Relaxed point defects in GeZn2SiAs4 (I-42m)

Each is one defect in a periodic cell, named by the atoms that it adds and removes. Nearby atoms may have rearranged, and its site needn't be the most stable one. Unless it was free, the lattice is the bulk crystal's, which may come from another functional.

One interstitial Zn atom (As24Ge6Si6Zn13, charge +2), relaxed in r2SCAN+rVV10:
49
Lattice="2.7717 -8.3152 -5.6561 2.7717 8.3152 -5.6561 8.3152 -2.7717 5.6561" pbc="T T T"
Zn 8.273 -0.007 -8.481
Zn 5.621 -2.709 -8.364
As 4.174 -1.332 -7.056
As 9.702 -1.318 -7.068
As 6.878 1.339 -7.068
As 4.228 4.207 -7.121
As 6.925 -4.21 -7.043
Ge 2.784 -8.294 -5.659
Si 5.526 -5.543 -5.661
Si 11.083 -0.005 -5.654
Ge 8.31 2.745 -5.66
Ge 2.908 2.775 -5.658
Ge 8.315 -2.752 -5.636
Si 5.555 -0.009 -5.643
As 4.196 -4.192 -4.255
As 6.941 4.237 -4.266
As 4.183 6.884 -4.254
As 6.843 -6.884 -4.214
As 9.711 -4.184 -4.215
As 6.882 -1.363 -4.215
As 12.469 -1.318 -4.25
As 4.231 1.331 -4.206
As 9.757 1.359 -4.23
Zn 11.172 -2.809 -2.924
Zn 8.326 -0.005 -2.865
Zn 5.528 2.871 -2.916
Zn 8.305 -5.567 -2.834
Zn 2.809 -5.542 -2.829
Zn 5.53 -2.785 -2.831
Zn 2.761 0.012 -2.837
Zn 8.251 5.521 -2.713
As 6.933 -4.165 -1.463
As 4.08 -1.447 -1.469
As 9.645 -6.965 -1.431
As 9.713 -1.489 -1.414
As 1.429 1.422 -1.448
As 6.926 1.481 -1.421
As 9.702 4.141 -1.434
Ge 11.079 -5.561 -0.004
Si 8.294 -2.897 -0.012
Si 2.764 -2.771 -0.007
Ge 5.395 0.001 -0.016
Zn 8.326 0.001 0.004
Si 8.326 2.876 0.007
As 9.681 -4.143 1.431
As 6.904 -1.474 1.397
As 9.738 1.492 1.425
Zn 8.323 -5.545 2.83
Zn 8.315 0.013 2.86

One interstitial Si atom (As24Ge6Si7Zn12, charge +2), relaxed in r2SCAN+rVV10:
49
Lattice="2.7717 -8.3152 -5.6561 2.7717 8.3152 -5.6561 8.3152 -2.7717 5.6561" pbc="T T T"
Zn 5.536 2.777 -8.47
Zn 5.592 -2.712 -8.425
Zn 8.31 -0.004 -8.444
As 6.91 -4.176 -7.066
As 9.73 -1.364 -7.081
As 4.227 -1.297 -7.081
As 6.906 1.374 -7.084
As 4.17 4.17 -7.082
Ge 2.796 2.739 -5.663
Ge 2.798 -8.313 -5.64
Si 5.573 -5.501 -5.645
Ge 2.85 -2.704 -5.636
Ge 8.28 -2.73 -5.646
Si 5.569 0.036 -5.646
Si 11.058 -0.039 -5.647
Ge 8.304 2.767 -5.632
Si 5.515 5.497 -5.646
As 6.917 -6.919 -4.234
As 4.185 -4.202 -4.24
As 9.765 -4.141 -4.244
As 6.892 -1.312 -4.216
As 12.455 -1.342 -4.244
As 4.222 1.365 -4.224
As 9.76 1.357 -4.243
As 6.924 4.217 -4.22
As 4.219 6.898 -4.231
Zn 5.52 -2.751 -2.87
Zn 2.798 -0.016 -2.873
Zn 11.114 -2.722 -2.783
Zn 8.337 0.018 -2.827
Zn 5.549 2.819 -2.832
Zn 8.234 -5.409 -2.675
As 4.035 -1.506 -1.467
As 6.962 1.445 -1.46
As 9.727 4.169 -1.462
As 9.701 -6.937 -1.371
As 6.887 -4.029 -1.357
As 9.655 -1.409 -1.413
As 1.532 1.377 -1.371
Ge 5.48 -0.071 -0.12
Si 8.358 2.829 -0.06
Si 8.35 -2.761 0.015
As 9.668 -4.134 1.417
As 6.985 -1.384 1.422
As 9.737 1.493 1.404
Si 6.938 1.409 1.63
Zn 8.336 -5.557 2.826
Zn 5.559 -2.744 2.845
Zn 8.483 -0.036 2.967

One interstitial Si atom (As24Ge6Si7Zn12, charge +1, atomic moments summing to 0.5 μB), loosely relaxed in r2SCAN+rVV10:
49
Lattice="2.7717 -8.3152 -5.6561 2.7717 8.3152 -5.6561 8.3152 -2.7717 5.6561" pbc="T T T"
Zn 5.575 -2.725 -8.437
As 6.915 -4.15 -7.06
As 4.226 -1.294 -7.084
As 9.732 -1.342 -7.113
As 6.898 1.366 -7.083
As 4.192 4.173 -7.096
Si 5.559 -5.482 -5.658
Si 11.059 -0.037 -5.658
Si 5.528 5.508 -5.661
Ge 2.848 -2.706 -5.639
Ge 8.286 -2.678 -5.636
Si 5.56 0.037 -5.639
Ge 2.826 2.742 -5.647
Ge 8.299 2.765 -5.637
As 4.184 -4.199 -4.253
As 9.731 -4.141 -4.259
As 6.889 -6.875 -4.242
As 12.444 -1.352 -4.246
As 6.871 -1.292 -4.217
As 4.23 1.349 -4.221
As 9.754 1.35 -4.243
As 6.914 4.21 -4.221
As 4.217 6.893 -4.235
Zn 5.509 -2.742 -2.866
Zn 2.8 -0.033 -2.87
Zn 5.539 -8.297 -2.815
Zn 2.772 -5.543 -2.832
Zn 11.091 -2.747 -2.798
Zn 8.331 0.012 -2.813
Zn 5.538 2.813 -2.818
Zn 11.097 2.757 -2.818
Zn 8.228 -5.415 -2.693
As 9.708 -6.948 -1.385
As 6.889 -4.04 -1.368
As 4.077 -1.465 -1.431
As 9.668 -1.414 -1.407
As 1.527 1.374 -1.381
As 6.973 1.458 -1.447
As 9.705 4.151 -1.44
Si 8.366 -2.786 0.011
Ge 0.023 -0.002 0.012
Ge 5.532 -0.019 -0.047
Si 8.346 2.815 -0.007
As 9.666 -4.15 1.415
As 7.012 -1.43 1.415
As 9.73 1.463 1.402
Si 6.958 1.426 1.658
Zn 5.563 -2.753 2.841
Zn 8.477 -0.07 2.935

One interstitial Ge atom (As24Ge7Si6Zn12, charge +1, atomic moments summing to 0.6 μB), relaxed in r2SCAN+rVV10:
49
Lattice="2.7717 -8.3152 -5.6561 2.7717 8.3152 -5.6561 8.3152 -2.7717 5.6561" pbc="T T T"
Zn 8.305 0.017 -8.456
Zn 5.578 -2.723 -8.428
As 6.921 -4.146 -7.052
As 4.224 -1.295 -7.076
As 9.742 -1.328 -7.102
As 6.895 1.37 -7.072
As 4.188 4.17 -7.095
Si 5.564 -5.481 -5.657
Si 5.519 5.502 -5.656
Ge 2.806 -8.304 -5.637
Ge 2.849 -2.712 -5.63
Ge 8.295 -2.673 -5.634
Si 5.56 0.035 -5.632
Si 11.072 -0.025 -5.643
Ge 2.823 2.744 -5.645
Ge 8.301 2.766 -5.63
As 6.867 -6.89 -4.251
As 4.187 -4.207 -4.253
As 9.743 -4.118 -4.262
As 12.447 -1.352 -4.235
As 6.876 -1.292 -4.211
As 9.75 1.349 -4.232
As 4.23 1.351 -4.216
As 6.907 4.207 -4.219
As 4.217 6.894 -4.229
Zn 5.519 -2.758 -2.879
Zn 2.793 -0.028 -2.879
Zn 2.775 -5.541 -2.828
Zn 11.095 -2.741 -2.785
Zn 8.331 0.01 -2.802
Zn 5.537 2.814 -2.81
Zn 8.226 -5.419 -2.678
As 4.053 -1.496 -1.467
As 9.73 4.18 -1.463
As 9.71 -6.948 -1.358
As 6.885 -4.04 -1.365
As 9.667 -1.413 -1.398
As 1.537 1.375 -1.379
As 6.976 1.46 -1.444
Ge 5.484 -0.065 -0.087
Si 8.362 -2.79 0.011
Si 8.388 2.861 -0.034
As 9.668 -4.15 1.411
As 6.998 -1.449 1.403
As 9.747 1.474 1.399
Ge 6.935 1.404 1.579
Zn 8.333 -5.56 2.829
Zn 5.546 -2.747 2.839
Zn 8.473 -0.073 2.95

As in place of one Zn atom (As25Ge6Si6Zn11, charge +3), relaxed in r2SCAN+rVV10:
48
Lattice="2.7717 -8.3152 -5.6561 2.7717 8.3152 -5.6561 8.3152 -2.7717 5.6561" pbc="T T T"
Zn 5.549 -2.797 -8.489
As 6.874 -4.195 -7.067
As 4.184 -1.404 -7.087
As 9.725 -1.364 -7.083
As 6.941 1.277 -7.079
As 4.135 4.225 -7.098
Si 5.585 -5.607 -5.663
Ge 8.304 -2.784 -5.66
Si 5.451 -0.038 -5.637
As 9.78 -4.158 -4.259
As 6.873 -1.355 -4.264
As 9.667 1.323 -4.262
As 4.206 6.837 -4.254
As 6.961 -6.865 -4.222
As 4.262 -4.129 -4.23
As 12.374 -1.422 -4.239
As 4.189 1.354 -4.222
As 6.902 4.19 -4.208
Zn 5.606 -8.345 -2.933
As 2.779 -5.554 -2.832
Zn 8.37 -5.496 -2.824
Zn 2.762 0.009 -2.813
Zn 8.257 -0.011 -2.814
Zn 5.534 2.772 -2.805
Zn 11.045 -2.8 -2.713
Zn 5.571 -2.715 -2.719
As 9.669 -6.976 -1.436
As 6.998 -4.115 -1.433
As 4.125 -1.371 -1.406
As 9.615 -1.42 -1.426
As 1.418 1.439 -1.428
As 6.963 1.438 -1.428
As 9.683 4.103 -1.421
Si 8.271 -8.272 -0.037
Ge 5.558 -5.474 0.006
Ge 11.011 -5.529 -0.01
Si 2.858 -2.766 0.007
Si 8.296 -2.762 0.021
Ge 11.047 -0.071 0.017
Ge 0.068 -0.043 -0.038
Ge 5.578 0.016 0.013
Si 8.326 2.76 -0.007
As 9.665 -4.095 1.427
As 6.971 -1.412 1.43
As 9.687 1.423 1.405
Zn 8.265 -5.53 2.72
Zn 5.577 -2.763 2.841
Zn 8.33 0.008 2.811

As in place of one Zn atom (As25Ge6Si6Zn11, charge +1), relaxed in r2SCAN+rVV10:
48
Lattice="2.7717 -8.3152 -5.6561 2.7717 8.3152 -5.6561 8.3152 -2.7717 5.6561" pbc="T T T"
Zn 5.543 -2.763 -8.479
As 5.558 2.763 -8.461
As 6.918 -4.161 -7.095
As 9.751 -1.352 -7.064
As 4.204 -1.332 -7.093
As 6.971 1.186 -7.01
As 4.057 4.259 -7.012
Si 5.58 -5.56 -5.714
Ge 8.325 -2.762 -5.643
Si 5.523 -0.045 -5.599
Ge 8.318 2.78 -5.638
Si 5.564 5.539 -5.632
As 4.256 -4.137 -4.352
As 6.915 -6.88 -4.26
As 12.356 -1.446 -4.305
As 9.747 -4.192 -4.238
As 6.902 -1.378 -4.199
As 9.731 1.345 -4.23
As 4.21 1.353 -4.218
As 6.892 4.196 -4.225
As 4.203 6.878 -4.24
Zn 5.608 -8.349 -2.899
Zn 8.319 -5.533 -2.841
Zn 5.54 -2.788 -2.784
Zn 11.042 -2.784 -2.755
Zn 2.778 -0.008 -2.835
Zn 8.31 0.012 -2.814
Zn 5.554 2.785 -2.814
Zn 8.321 5.55 -2.811
As 1.435 1.44 -1.468
As 9.663 -6.962 -1.445
As 6.964 -4.142 -1.431
As 4.109 -1.433 -1.424
As 9.634 -1.417 -1.406
As 6.969 1.434 -1.429
As 9.664 4.129 -1.409
Ge 11.061 -5.517 -0.062
Si 8.316 -8.272 -0.01
Si 8.29 -2.781 0
Ge 0.058 0.001 -0.03
Ge 5.554 -0.006 -0.013
Si 8.321 2.773 0.009
Ge 11.045 -0.031 0.053
As 9.678 -4.11 1.401
As 6.957 -1.43 1.418
As 9.653 1.438 1.446
Zn 8.284 -5.49 2.771
Zn 8.299 0 2.816

As in place of one Zn atom (As25Ge6Si6Zn11, charge +2, atomic moments summing to 0.5 μB), relaxed in r2SCAN+rVV10:
48
Lattice="2.7717 -8.3152 -5.6561 2.7717 8.3152 -5.6561 8.3152 -2.7717 5.6561" pbc="T T T"
Zn 5.543 -2.774 -8.484
As 6.894 -4.176 -7.083
As 4.189 -1.369 -7.087
As 9.732 -1.36 -7.076
As 6.955 1.231 -7.039
As 4.094 4.244 -7.041
Si 5.583 -5.585 -5.692
Ge 8.311 -2.774 -5.648
Si 5.487 -0.043 -5.617
As 4.269 -4.127 -4.301
As 12.369 -1.431 -4.281
As 6.936 -6.876 -4.242
As 9.76 -4.177 -4.244
As 6.89 -1.361 -4.226
As 9.704 1.337 -4.242
As 4.201 1.357 -4.22
As 6.899 4.194 -4.217
As 4.202 6.861 -4.246
Zn 5.602 -8.346 -2.914
As 2.782 -5.549 -2.822
Zn 8.345 -5.521 -2.831
Zn 5.557 -2.751 -2.751
Zn 2.772 0.001 -2.829
Zn 8.291 0.004 -2.811
Zn 5.545 2.783 -2.808
Zn 11.049 -2.789 -2.741
As 9.666 -6.977 -1.442
As 6.98 -4.132 -1.433
As 4.116 -1.401 -1.416
As 9.628 -1.421 -1.417
As 1.426 1.434 -1.448
As 6.965 1.437 -1.43
As 9.672 4.115 -1.417
Si 8.288 -8.277 -0.026
Ge 5.552 -5.506 0.012
Ge 11.032 -5.527 -0.035
Si 2.824 -2.768 0.016
Si 8.294 -2.774 0.009
Ge 11.043 -0.05 0.037
Ge 0.059 -0.025 -0.037
Ge 5.567 0.004 -0.001
Si 8.32 2.767 0.002
As 9.671 -4.104 1.414
As 6.966 -1.421 1.423
As 9.669 1.433 1.427
Zn 8.28 -5.511 2.752
Zn 5.563 -2.763 2.843
Zn 8.319 0.002 2.812

Zn in place of one As atom (As23Ge6Si6Zn13, charge +1), relaxed in r2SCAN+rVV10:
48
Lattice="2.7717 -8.3152 -5.6561 2.7717 8.3152 -5.6561 8.3152 -2.7717 5.6561" pbc="T T T"
Zn 5.472 -2.833 -8.478
As 6.87 -4.238 -7.135
As 4.05 -1.48 -7.124
As 9.603 -1.301 -7.049
As 4.266 4.11 -7.034
Zn 6.916 1.321 -6.782
Si 5.528 -5.575 -5.707
Ge 8.233 -2.817 -5.663
Si 5.389 -0.155 -5.749
Si 11.025 -0.002 -5.641
Si 5.573 5.512 -5.632
As 6.908 -6.849 -4.255
As 4.245 -4.196 -4.262
As 9.715 -4.214 -4.288
As 6.831 -1.36 -4.274
As 12.363 -1.428 -4.265
As 4.186 1.292 -4.27
As 4.103 6.821 -4.265
As 9.738 1.381 -4.232
As 6.942 4.187 -4.232
Zn 5.607 -8.427 -3.066
Zn 2.646 -5.459 -3.054
Zn 8.285 0.002 -2.88
Zn 5.54 2.748 -2.895
Zn 8.341 -5.534 -2.811
Zn 5.544 -2.759 -2.788
Zn 11.012 -2.812 -2.815
Zn 2.77 -0.025 -2.831
Zn 11.13 2.725 -2.794
Zn 8.264 5.588 -2.793
As 1.399 1.398 -1.452
As 6.931 1.407 -1.467
As 9.615 -7.029 -1.414
As 7.053 -4.042 -1.446
As 4.102 -1.431 -1.405
As 9.647 -1.4 -1.441
As 9.645 4.101 -1.444
Ge 5.651 -5.45 -0.082
Ge 11.004 -5.607 0.009
Si 8.339 -2.743 0.014
Ge 5.551 -0.016 -0.009
Ge 11.072 -0.041 0.005
Si 8.287 2.736 -0.036
Ge 11.063 5.524 -0.04
As 9.654 -4.133 1.433
As 6.949 -1.432 1.428
As 9.636 1.389 1.388
Zn 8.291 -0.01 2.825

Zn in place of one Si atom (As24Ge6Si5Zn13, charge -2), relaxed in r2SCAN+rVV10:
48
Lattice="2.7717 -8.3152 -5.6561 2.7717 8.3152 -5.6561 8.3152 -2.7717 5.6561" pbc="T T T"
Ge 5.527 0.001 -11.273
Zn 5.508 -2.786 -8.468
As 6.892 -4.19 -7.067
As 4.169 -1.384 -7.104
As 9.712 -1.37 -7.068
As 6.931 1.389 -7.087
As 4.19 4.193 -7.071
Si 5.531 -5.544 -5.662
Ge 8.286 -2.782 -5.601
Zn 5.542 -0.007 -5.644
Si 11.066 -0.033 -5.638
Ge 2.784 2.755 -5.605
As 6.902 -6.903 -4.26
As 4.176 -4.179 -4.267
As 9.747 -4.213 -4.26
As 6.932 -1.386 -4.213
As 12.428 -1.348 -4.186
As 9.735 1.34 -4.231
As 4.162 1.386 -4.215
As 6.906 4.193 -4.239
As 4.199 6.886 -4.213
Zn 5.547 -8.276 -2.806
Zn 2.82 -5.525 -2.805
Zn 8.314 -5.545 -2.831
Zn 5.574 -2.785 -2.847
Zn 11.079 -2.822 -2.807
Zn 8.333 -0.056 -2.83
Zn 2.768 0.033 -2.839
Zn 5.499 2.785 -2.841
As 6.975 1.428 -1.48
As 9.626 -7.005 -1.416
As 6.977 -4.115 -1.416
As 4.122 -1.428 -1.444
As 9.692 -1.42 -1.404
As 1.397 1.404 -1.411
As 9.666 4.121 -1.419
Ge 11.089 -5.54 -0.075
Ge 5.549 -5.555 -0.038
Si 2.775 -2.772 0.002
Si 8.335 -2.774 -0.005
Ge 5.559 0.01 -0.039
Si 8.307 2.753 -0.017
As 9.682 -4.132 1.408
As 6.972 -1.418 1.404
As 9.662 1.425 1.4
Zn 8.325 -5.546 2.825
Zn 5.54 -2.76 2.832
Zn 8.316 0.007 2.831

Zn in place of one Ge atom (As24Ge5Si6Zn13, charge -2), relaxed in r2SCAN+rVV10:
48
Lattice="2.7717 -8.3152 -5.6561 2.7717 8.3152 -5.6561 8.3152 -2.7717 5.6561" pbc="T T T"
Zn 5.596 -2.774 -8.507
Zn 8.311 -0.06 -8.504
Zn 5.493 2.77 -8.506
As 6.903 -4.195 -7.061
As 4.198 -1.353 -7.113
As 9.762 -1.336 -7.081
As 6.893 1.343 -7.121
As 4.193 4.204 -7.085
Si 5.535 -5.564 -5.693
Ge 2.774 -2.766 -5.656
Ge 8.34 -2.766 -5.667
Si 5.547 0 -5.687
Ge 8.302 2.759 -5.668
Zn 2.768 8.301 -5.65
Si 11.1 -0.019 -5.611
Si 5.516 5.537 -5.614
As 12.438 -1.341 -4.265
As 4.202 1.339 -4.255
As 9.732 1.353 -4.256
As 4.204 6.879 -4.267
As 6.882 -6.896 -4.228
As 4.203 -4.202 -4.242
As 9.756 -4.201 -4.244
As 6.897 -1.342 -4.25
As 6.901 4.185 -4.25
Zn 11.102 -2.728 -2.852
Zn 8.322 -5.543 -2.835
Zn 5.539 -2.762 -2.829
Zn 2.762 0.048 -2.795
Zn 8.314 0.008 -2.825
Zn 5.547 2.77 -2.827
Zn 11.036 2.773 -2.804
Zn 8.32 5.493 -2.796
As 9.659 -6.969 -1.413
As 6.965 -4.118 -1.427
As 4.098 -1.44 -1.414
As 9.649 -1.44 -1.411
As 1.418 1.431 -1.397
As 6.94 1.397 -1.415
As 9.658 4.11 -1.397
Si 8.304 -2.777 0.03
Ge 5.524 -0.023 0.014
Ge 11.08 0.008 -0.004
Si 8.324 2.775 -0.05
As 9.666 -4.12 1.45
As 9.656 1.439 1.409
As 6.963 -1.428 1.455
Zn 8.361 0.008 2.853

Zn in place of one Ge atom (As24Ge5Si6Zn13, charge -1, atomic moments summing to 0.6 μB), relaxed in r2SCAN+rVV10:
48
Lattice="2.7717 -8.3152 -5.6561 2.7717 8.3152 -5.6561 8.3152 -2.7717 5.6561" pbc="T T T"
Zn 5.547 -0.02 -11.289
Zn 5.585 -2.775 -8.509
Zn 8.317 -0.062 -8.507
Zn 5.49 2.784 -8.522
As 6.899 -4.198 -7.067
As 4.195 -1.351 -7.11
As 9.762 -1.356 -7.07
As 6.894 1.353 -7.12
As 4.173 4.213 -7.08
Si 5.542 -5.562 -5.683
Ge 2.779 -2.765 -5.654
Ge 8.326 -2.778 -5.661
Si 5.545 -0.001 -5.685
Ge 8.302 2.763 -5.671
Si 11.107 -0.021 -5.619
Si 5.518 5.544 -5.619
As 6.9 -1.338 -4.25
As 12.435 -1.341 -4.251
As 4.204 1.344 -4.256
As 9.729 1.349 -4.259
As 6.885 -6.9 -4.222
As 4.205 -4.197 -4.239
As 9.755 -4.199 -4.241
As 6.898 4.182 -4.249
As 4.208 6.873 -4.248
Zn 11.098 -2.733 -2.854
Zn 8.324 -5.547 -2.842
Zn 5.541 -2.758 -2.839
Zn 8.314 0.007 -2.832
Zn 2.76 0.053 -2.806
Zn 5.545 2.769 -2.833
Zn 11.034 2.783 -2.841
Zn 8.324 5.488 -2.821
As 9.671 -6.969 -1.41
As 6.967 -4.12 -1.426
As 4.103 -1.432 -1.409
As 9.646 -1.44 -1.415
As 1.414 1.424 -1.369
As 6.939 1.396 -1.418
As 9.665 4.116 -1.376
Si 8.302 -2.775 0.026
Ge 5.527 -0.018 0.018
Ge 11.071 -0.001 -0.001
Si 8.312 2.766 -0.041
As 9.67 -4.112 1.444
As 9.658 1.439 1.409
As 6.966 -1.427 1.456
Zn 8.371 -0.003 2.842

Si in place of one Zn atom (As24Ge6Si7Zn11, charge +2), relaxed in r2SCAN+rVV10:
48
Lattice="2.7717 -8.3152 -5.6561 2.7717 8.3152 -5.6561 8.3152 -2.7717 5.6561" pbc="T T T"
Zn 5.55 -2.795 -8.486
Si 5.548 2.763 -8.479
As 6.871 -4.201 -7.054
As 4.181 -1.398 -7.083
As 9.735 -1.357 -7.068
As 6.89 1.329 -7.124
As 4.185 4.181 -7.139
Si 5.477 -0.026 -5.656
Si 5.563 -5.601 -5.643
Ge 8.308 -2.782 -5.649
As 6.875 -1.346 -4.257
As 9.682 1.344 -4.258
As 4.215 6.84 -4.252
As 6.942 -6.882 -4.218
As 4.19 -4.2 -4.194
As 9.768 -4.175 -4.245
As 12.443 -1.355 -4.193
As 4.194 1.354 -4.235
As 6.9 4.193 -4.219
Zn 5.586 -8.34 -2.889
Zn 8.353 -5.512 -2.82
Zn 11.07 -2.789 -2.761
Zn 5.542 -2.737 -2.781
Zn 2.767 0.009 -2.823
Zn 8.279 -0.006 -2.821
Zn 5.532 2.776 -2.805
As 9.668 -6.977 -1.426
As 6.979 -4.107 -1.445
As 4.126 -1.386 -1.418
As 9.633 -1.427 -1.434
As 1.421 1.432 -1.425
As 6.967 1.434 -1.431
As 9.682 4.122 -1.409
Si 8.293 -8.282 -0.007
Ge 5.545 -5.488 -0.013
Ge 11.027 -5.539 0.004
Si 2.836 -2.778 -0.012
Si 8.298 -2.766 0.006
Ge 11.066 -0.053 -0.005
Ge 0.057 -0.023 -0.009
Ge 5.569 0.013 0.006
Si 8.323 2.765 -0.004
As 9.658 -4.099 1.425
As 6.972 -1.415 1.423
As 9.69 1.419 1.399
Zn 8.28 -5.531 2.763
Zn 5.567 -2.76 2.841
Zn 8.331 0.007 2.815

Ge in place of one Zn atom (As24Ge7Si6Zn11, charge +2), loosely relaxed in r2SCAN+rVV10:
48
Lattice="2.7717 -8.3152 -5.6561 2.7717 8.3152 -5.6561 8.3152 -2.7717 5.6561" pbc="T T T"
Zn 5.547 -2.792 -8.486
Ge 5.548 2.763 -8.48
As 6.878 -4.198 -7.066
As 4.185 -1.389 -7.086
As 9.731 -1.36 -7.078
As 6.92 1.304 -7.085
As 4.158 4.212 -7.102
Si 5.568 -5.594 -5.658
Ge 8.307 -2.782 -5.652
Si 5.481 -0.029 -5.644
As 9.694 1.339 -4.256
As 6.935 -6.881 -4.224
As 4.225 -4.164 -4.227
As 9.762 -4.177 -4.245
As 12.409 -1.388 -4.23
As 6.884 -1.346 -4.25
As 4.195 1.354 -4.229
As 6.901 4.193 -4.217
As 4.207 6.849 -4.248
Zn 5.585 -8.339 -2.891
Zn 8.346 -5.516 -2.823
Zn 11.063 -2.792 -2.758
Zn 5.556 -2.733 -2.769
Zn 2.767 0.008 -2.822
Zn 8.287 -0.002 -2.816
Zn 5.539 2.774 -2.808
As 9.665 -6.975 -1.432
As 6.981 -4.113 -1.439
As 4.123 -1.391 -1.416
As 9.635 -1.425 -1.427
As 1.419 1.432 -1.431
As 6.966 1.431 -1.429
As 9.677 4.114 -1.418
Si 8.288 -8.286 -0.021
Ge 5.553 -5.492 0.001
Ge 11.031 -5.534 -0.007
Si 2.832 -2.772 0
Si 8.3 -2.767 0.009
Ge 0.051 -0.029 -0.023
Ge 5.565 0.01 0.007
Ge 11.062 -0.05 0.008
Si 8.32 2.765 -0.003
As 9.663 -4.101 1.424
As 6.971 -1.415 1.423
As 9.682 1.421 1.406
Zn 8.281 -5.528 2.759
Zn 5.566 -2.762 2.838
Zn 8.326 0.007 2.816

Ge in place of one Zn atom (As24Ge7Si6Zn11, charge +1, atomic moments summing to 0.5 μB), relaxed in r2SCAN+rVV10:
48
Lattice="2.7717 -8.3152 -5.6561 2.7717 8.3152 -5.6561 8.3152 -2.7717 5.6561" pbc="T T T"
Zn 5.547 -2.79 -8.49
Ge 5.534 2.742 -8.48
As 6.886 -4.187 -7.065
As 4.196 -1.372 -7.093
As 9.742 -1.345 -7.07
As 6.92 1.292 -7.098
As 4.159 4.21 -7.106
Si 5.573 -5.59 -5.662
Ge 8.32 -2.77 -5.65
Si 5.498 -0.018 -5.649
As 9.695 1.335 -4.258
As 4.223 6.823 -4.259
As 6.928 -6.886 -4.225
As 4.214 -4.186 -4.232
As 9.76 -4.181 -4.242
As 6.879 -1.355 -4.249
As 12.387 -1.39 -4.246
As 4.197 1.352 -4.235
As 6.883 4.195 -4.226
Zn 5.583 -8.356 -2.896
Zn 8.341 -5.521 -2.823
Zn 11.06 -2.786 -2.755
Zn 5.543 -2.748 -2.778
Zn 2.768 0.006 -2.824
Zn 8.289 -0.005 -2.82
Zn 5.537 2.777 -2.808
Zn 8.318 5.547 -2.816
As 9.666 -6.973 -1.427
As 6.979 -4.109 -1.444
As 4.123 -1.397 -1.416
As 9.635 -1.423 -1.419
As 1.427 1.435 -1.435
As 6.975 1.439 -1.429
As 9.685 4.131 -1.419
Si 8.294 -8.266 0.004
Ge 5.55 -5.492 0.012
Ge 11.043 -5.529 -0.012
Si 2.838 -2.781 0.005
Si 8.296 -2.769 0.01
Ge 0.068 -0.019 0.013
Ge 5.568 0.012 0.003
Ge 11.067 -0.037 0.011
Si 8.333 2.784 -0.006
As 9.661 -4.104 1.423
As 6.961 -1.424 1.427
As 9.668 1.424 1.408
Zn 8.274 -5.529 2.762
Zn 8.32 0.001 2.82

As in place of one Si atom (As65Ge16Si15Zn32, charge +1), relaxed in r2SCAN+rVV10:
128
Lattice="11.0869 11.0869 0 -11.0869 11.0869 0 0 11.0869 11.3123" pbc="T T T"
Ge -5.542 5.547 -0.001
Ge 5.543 5.549 -0.001
Si -2.778 8.315 0.007
Si 8.319 8.323 -0.001
Ge -5.544 11.083 -0.001
Ge 0 11.092 0.009
Ge 5.546 11.096 -0.001
Si -2.767 13.864 0.003
Si 2.78 13.869 0.007
Ge 0.009 16.638 0.002
As 1.421 4.133 1.423
As -1.428 6.971 1.429
As 4.113 6.971 1.423
As -4.127 9.67 1.429
As 1.416 9.667 1.427
As 6.957 9.66 1.428
As -6.968 12.522 1.425
As -1.431 12.512 1.429
As 4.113 12.508 1.428
As 9.656 12.512 1.415
As -4.127 15.211 1.424
As 1.413 15.207 1.428
As 6.958 15.21 1.424
As -1.436 18.053 1.432
As 4.115 18.052 1.424
As 1.419 20.75 1.41
Zn -0.032 2.794 2.807
Zn -2.774 5.544 2.823
Zn 2.774 5.55 2.83
Zn -5.54 8.304 2.823
Zn -0.002 8.315 2.831
Zn 5.536 8.313 2.829
Zn -8.284 11.047 2.806
Zn -2.766 11.082 2.832
Zn 2.773 11.084 2.831
Zn 8.303 11.106 2.809
Zn -5.534 13.855 2.831
Zn 0 13.853 2.832
Zn 5.543 13.855 2.824
Zn -2.767 16.619 2.832
Zn 2.784 16.618 2.824
Zn 0.038 19.374 2.809
As 1.357 6.899 4.231
As -1.339 9.741 4.232
As 4.202 9.741 4.23
As -4.183 12.437 4.232
As 1.358 12.439 4.231
As 6.901 12.442 4.234
As -6.872 15.295 4.219
As -1.339 15.281 4.232
As 4.207 15.279 4.231
As 9.74 15.291 4.235
As -4.189 17.978 4.222
As 1.369 17.97 4.234
As 6.903 17.983 4.233
As -1.375 20.779 4.177
As 4.214 20.819 4.234
As 1.415 23.576 4.161
Ge 8.291 13.89 5.648
Ge 2.794 19.385 5.642
Si 0.001 5.557 5.655
Ge -2.77 8.323 5.655
Ge 2.771 8.324 5.657
Si -5.536 11.092 5.656
Si 0.001 11.094 5.655
Si 5.539 11.093 5.654
Ge -8.289 13.892 5.661
Ge -2.77 13.863 5.658
Ge 2.772 13.863 5.654
Si -5.541 16.639 5.659
Si 0.001 16.629 5.657
Si 5.543 16.637 5.651
Ge -2.792 19.385 5.669
As 0.002 22.196 5.658
As 1.34 9.741 7.081
As -1.357 12.438 7.081
As 4.184 12.437 7.08
As -4.203 15.283 7.081
As 1.34 15.28 7.082
As 6.873 15.294 7.093
As -6.901 17.982 7.08
As -1.363 17.974 7.081
As 4.191 17.977 7.09
As 9.731 17.985 7.081
As -4.211 20.82 7.079
As 1.383 20.783 7.138
As 6.886 20.827 7.083
As 4.193 23.533 7.075
As 1.347 26.377 7.077
As -1.412 23.579 7.152
Zn -2.771 11.084 8.482
Zn 2.768 11.083 8.481
Zn -5.537 13.858 8.49
Zn 0.001 13.852 8.482
Zn 5.533 13.857 8.483
Zn -8.311 16.629 8.489
Zn -2.779 16.622 8.491
Zn 2.767 16.621 8.482
Zn 8.315 16.635 8.482
Zn -11.083 19.401 8.482
Zn -5.544 19.391 8.49
Zn -0.033 19.383 8.506
Zn 5.554 19.396 8.484
Zn -2.804 22.142 8.508
Zn 2.797 22.201 8.504
Zn 0.038 24.967 8.511
As 1.431 12.511 9.884
As -1.411 15.209 9.885
As 4.125 15.212 9.889
As -4.113 18.053 9.889
As 1.437 18.056 9.881
As 6.976 18.055 9.89
As 4.134 20.748 9.884
As -6.959 20.755 9.883
As -1.421 20.755 9.902
As 9.673 20.753 9.885
As -4.122 23.611 9.89
As 1.435 23.598 9.9
As 6.977 23.596 9.885
As -1.42 26.306 9.889
As 4.131 26.297 9.889
As 1.43 29.143 9.884
Ge 0.001 11.091 11.302
Si -2.776 13.869 11.306
Si 2.768 13.863 11.308
Ge -0.007 16.639 11.308
Si -8.306 19.399 11.304
Si 2.77 19.411 11.311
